Relaxed crystal structures

HfCu4Ag (F-43m), relaxed in r2SCAN:
{"group": "F-43m", "cell": {"a": 6.903}, "sites": [["Hf", "4a", 0, 0, 0], ["Ag", "4c", 0.25, 0.25, 0.25], ["Cu", "16e", 0.6246, 0.6246, 0.6246]]}

Sc4Cu3Ag (Im-3m), relaxed in r2SCAN:
{"group": "Im-3m", "cell": {"a": 6.575}, "sites": [["Ag", "2a", 0, 0, 0], ["Cu", "6b", 0, 0.5, 0.5], ["Sc", "8c", 0.25, 0.25, 0.25]]}

Th2Cu3Ag (P6/mmm), relaxed in r2SCAN:
{"group": "P6/mmm", "cell": {"a": 8.988, "c": 3.468}, "sites": [["Th", "1a", 0, 0, 0], ["Th", "3f", 0.5, 0, 0], ["Ag", "2d", "1/3", "2/3", 0.5], ["Cu", "6m", 0.1625, 0.325, 0.5]]}

Hf3Cu2Ag (Fd-3m), relaxed in r2SCAN:
{"group": "Fd-3m", "origin": 2, "cell": {"a": 11.916}, "sites": [["Hf", "48f", 0.9314, 0.125, 0.125], ["Ag", "16d", 0.5, 0.5, 0.5], ["Cu", "32e", 0.2872, 0.2872, 0.2872]]}

Lu4Cu3Ag (Im-3m), relaxed in r2SCAN:
{"group": "Im-3m", "cell": {"a": 6.825}, "sites": [["Ag", "2a", 0, 0, 0], ["Cu", "6b", 0, 0.5, 0.5], ["Lu", "8c", 0.25, 0.25, 0.25]]}

Hf3Cu2Ag (P4/nmm), relaxed in r2SCAN:
{"group": "P4/nmm", "origin": 2, "cell": {"a": 3.226, "c": 20.359}, "sites": [["Ag", "2c", 0.25, 0.25, 0.0404], ["Hf", "2c", 0.25, 0.25, 0.871], ["Cu", "2c", 0.25, 0.25, 0.2086], ["Hf", "2c", 0.25, 0.25, 0.7137], ["Cu", "2c", 0.25, 0.25, 0.365], ["Hf", "2c", 0.25, 0.25, 0.5512]]}

Cu3AgBe4 (P4/mmm), relaxed in r2SCAN:
{"group": "P4/mmm", "cell": {"a": 2.74, "c": 11.029}, "sites": [["Be", "2g", 0, 0, 0.1196], ["Be", "2g", 0, 0, 0.3473], ["Cu", "1c", 0.5, 0.5, 0], ["Cu", "2h", 0.5, 0.5, 0.2358], ["Ag", "1d", 0.5, 0.5, 0.5]]}

Ni14Cu10Ag3 (P-3m1), relaxed in r2SCAN:
{"group": "P-3m1", "cell": {"a": 4.937, "c": 14.933}, "sites": [["Ag", "1a", 0, 0, 0], ["Ag", "2d", "1/3", "2/3", 0.0062], ["Ni", "2d", "1/3", "2/3", 0.838], ["Ni", "6i", 0.1661, 0.8339, 0.1562], ["Cu", "2c", 0, 0, 0.2941], ["Cu", "6i", 0.4996, 0.5004, 0.2944], ["Cu", "2d", "1/3", "2/3", 0.4314], ["Ni", "6i", 0.8332, 0.1668, 0.4332]]}

Ti3Cu2Ag (P4/nmm), relaxed in r2SCAN:
{"group": "P4/nmm", "origin": 2, "cell": {"a": 2.905, "c": 21.753}, "sites": [["Ag", "2c", 0.25, 0.25, 0.0475], ["Ti", "2c", 0.25, 0.25, 0.8575], ["Cu", "2c", 0.25, 0.25, 0.2203], ["Ti", "2c", 0.25, 0.25, 0.7016], ["Cu", "2c", 0.25, 0.25, 0.3779], ["Ti", "2c", 0.25, 0.25, 0.5439]]}

ScCu4Ag (F-43m), relaxed in r2SCAN:
{"group": "F-43m", "cell": {"a": 6.929}, "sites": [["Sc", "4a", 0, 0, 0], ["Ag", "4c", 0.25, 0.25, 0.25], ["Cu", "16e", 0.6246, 0.6246, 0.6246]]}

Sc2Cu2Ag (I4/mmm), relaxed in r2SCAN:
{"group": "I4/mmm", "cell": {"a": 3.302, "c": 15.5}, "sites": [["Ag", "2a", 0, 0, 0], ["Cu", "4e", 0, 0, 0.2113], ["Sc", "4e", 0, 0, 0.3843]]}
